Relaxed surfaces of Cd4OS3 (Pmn21)

Miller indices refer to the conventional cell with roughly a = 8.1 Å, b = 7.0 Å, c = 6.6 Å. A slab's termination, or an adsorbate's site, needn't be the most stable one. Unless it was free, the lattice is the bulk crystal's, which may come from another functional.

A (110) slab (16 Cd, 4 O and 12 S atoms), relaxed in r2SCAN:
32
Lattice="6.5066 0 0 0 10.6266 0 0 0 23.8948" pbc="T T F"
S 2.546 9.922 7.049
S 5.793 7.529 7.422
Cd 0.215 9.78 7.821
Cd 3.449 7.883 8.102
S 2.529 3.159 8.172
Cd 3.527 0.91 8.732
O 5.742 0.693 9.037
Cd 0.31 2.561 8.966
Cd 0.275 6.73 9.576
O 2.486 6.818 9.748
Cd 3.142 4.7 10.047
S 5.709 4.491 10.148
S 2.419 10.612 10.941
Cd 6.331 10.587 11.099
Cd 3.126 8.17 11.378
S 5.704 8.165 11.46
S 2.451 3.984 12.434
Cd 6.379 3.979 12.517
Cd 3.078 1.562 12.796
S 5.672 1.537 12.954
S 2.456 7.657 13.747
Cd 6.396 7.449 13.848
O 5.739 5.331 14.147
Cd 3.528 5.418 14.318
O 2.489 0.829 14.858
Cd 3.563 9.588 14.929
Cd 0.274 0.612 15.163
S 5.782 8.99 15.723
Cd 0.196 4.266 15.793
Cd 3.468 2.368 16.074
S 2.539 4.619 16.473
S 5.799 2.227 16.846

A (110) slab (16 Cd, 4 O and 12 S atoms), relaxed in r2SCAN:
32
Lattice="6.5066 0 0 0 10.6266 0 0 0 24.1458" pbc="T T F"
O 2.509 2.223 7.496
S 5.835 10.326 7.549
Cd 0.481 1.84 7.667
Cd 3.6 0.515 7.966
S 2.53 6.249 8.324
Cd 3.134 3.879 8.712
S 5.698 3.621 8.906
Cd 0.213 5.887 8.965
S 2.476 9.885 9.894
Cd 6.425 9.991 10.023
S 5.678 7.585 10.436
Cd 3.113 7.452 10.467
S 2.465 3.114 11.124
Cd 6.438 2.803 11.264
O 5.715 0.746 11.626
Cd 3.501 0.836 11.575
O 2.461 6.845 12.52
Cd 0.247 6.756 12.571
Cd 3.185 4.788 12.882
S 5.718 4.477 13.022
S 2.425 0.007 13.71
Cd 6.366 0.139 13.679
Cd 3.172 8.228 14.122
S 5.729 8.334 14.252
Cd 3.467 1.704 15.181
S 2.445 3.971 15.24
Cd 6.387 3.712 15.434
S 5.783 1.343 15.822
Cd 0.347 7.077 16.179
Cd 3.734 5.752 16.479
O 5.762 5.368 16.65
S 2.582 7.892 16.596

A (100) slab (16 Cd, 4 O and 12 S atoms), relaxed in r2SCAN with the first 16 atoms held:
32
Lattice="6.5066 0 0 0 6.9588 0 0 0 28.6084" pbc="T T F"
Cd 3.58 1.242 11.206
O 5.785 1.208 11.206
S 2.536 5.883 11.206
Cd 6.5 6.08 11.206
Cd 6.483 2.232 13.04
S 2.518 2.292 13.241
S 5.772 4.667 13.186
Cd 3.23 4.727 13.387
Cd 3.247 0.879 15.221
S 5.789 1.076 15.221
Cd 0.326 5.717 15.221
O 2.531 5.751 15.221
Cd 3.23 4.727 17.055
S 2.518 2.292 17.202
S 5.772 4.667 17.256
Cd 6.483 2.232 17.403
S 5.91 1.34 7.008
O 2.548 5.817 7.419
Cd 3.672 0.6 7.5
Cd 0.509 6.187 7.556
S 2.532 2.224 9.122
Cd 3.233 4.62 9.067
S 5.787 4.706 9.17
Cd 6.478 2.246 9.346
S 2.47 5.915 19.162
Cd 3.534 1.265 19.334
O 5.759 1.257 19.253
Cd 6.408 6.087 19.337
Cd 0.201 2.619 20.689
Cd 3.432 4.369 20.874
S 2.509 2.174 21.448
S 5.788 4.802 21.413

A (010) slab (16 Cd, 4 O and 12 S atoms), relaxed in r2SCAN:
32
Lattice="6.5066 0 0 0 8.0312 0 0 0 25.9225" pbc="T T F"
S 5.868 1.983 6.996
S 5.868 6.048 6.996
Cd 3.58 2.207 7.764
Cd 3.58 5.824 7.764
Cd 0.312 4.016 8.102
S 2.497 0 8.404
O 2.544 4.016 8.391
Cd 6.402 0 8.451
S 5.704 4.016 10.466
O 5.708 0 10.606
Cd 3.145 4.016 10.561
Cd 3.511 0 10.752
Cd 6.387 1.84 11.618
Cd 6.387 6.191 11.618
S 2.418 1.995 11.851
S 2.418 6.036 11.851
S 5.672 2.02 14.071
S 5.672 6.011 14.071
Cd 3.133 2.176 14.305
Cd 3.133 5.855 14.305
Cd 0.257 4.016 15.17
O 2.455 4.016 15.316
Cd 6.398 0 15.362
S 2.451 0 15.456
O 5.797 0 17.531
Cd 3.149 4.016 17.472
S 5.751 4.016 17.519
Cd 3.565 0 17.82
Cd 0.327 1.809 18.158
Cd 0.327 6.222 18.158
S 2.615 2.033 18.927
S 2.615 5.998 18.927

A (120) slab (32 Cd, 8 O and 24 S atoms), relaxed in r2SCAN:
64
Lattice="6.5066 0 0 0 17.505 0 0 0 26.5304" pbc="T T F"
S 2.555 0.298 7.172
O 5.733 15.233 7.575
S 5.808 4.656 7.733
Cd 3.728 15.732 7.736
Cd 0.398 16.925 7.842
S 2.553 7.029 8.108
S 5.803 11.25 8.389
Cd 3.473 4.766 8.517
Cd 0.199 6.71 8.781
Cd 6.381 13.64 8.862
S 2.444 13.919 8.978
Cd 3.514 11.689 9.065
Cd 3.207 1.207 9.457
S 5.759 0.954 9.553
Cd 0.291 3.266 9.567
O 2.505 3.278 9.785
Cd 3.537 7.882 10.253
O 5.749 7.821 10.392
Cd 6.416 9.947 10.462
S 2.455 10.15 10.684
S 5.718 14.723 11.17
Cd 3.165 14.662 11.352
S 2.484 17.135 11.397
Cd 6.43 17.135 11.614
Cd 3.155 4.039 11.774
S 5.72 4.132 11.758
S 2.441 6.458 12.099
Cd 6.381 6.586 12.14
S 5.705 11.03 12.692
Cd 3.163 11.245 12.884
Cd 0.256 13.315 12.979
O 2.469 13.354 12.992
O 5.723 0.466 13.538
Cd 3.509 0.505 13.552
Cd 6.416 2.575 13.646
S 2.452 2.791 13.838
Cd 3.127 7.235 14.391
S 5.694 7.362 14.431
S 2.466 9.689 14.772
Cd 6.409 9.781 14.756
Cd 3.177 14.19 14.916
S 5.737 14.19 15.133
Cd 6.418 16.663 15.179
S 2.465 16.602 15.361
S 5.708 3.671 15.846
Cd 3.163 3.873 16.068
O 2.496 5.999 16.139
Cd 0.284 5.938 16.277
O 5.759 10.542 16.745
Cd 3.544 10.555 16.963
S 2.505 12.866 16.977
Cd 6.46 12.613 17.073
Cd 0.261 2.132 17.466
S 5.697 17.407 17.553
Cd 3.128 0.18 17.668
Cd 3.452 7.11 17.75
Cd 0.22 9.055 18.013
S 2.55 2.571 18.142
S 5.806 6.791 18.422
Cd 3.651 14.4 18.688
S 2.555 9.165 18.797
Cd 0.474 15.593 18.795
O 2.48 16.093 18.956
S 5.809 13.522 19.359
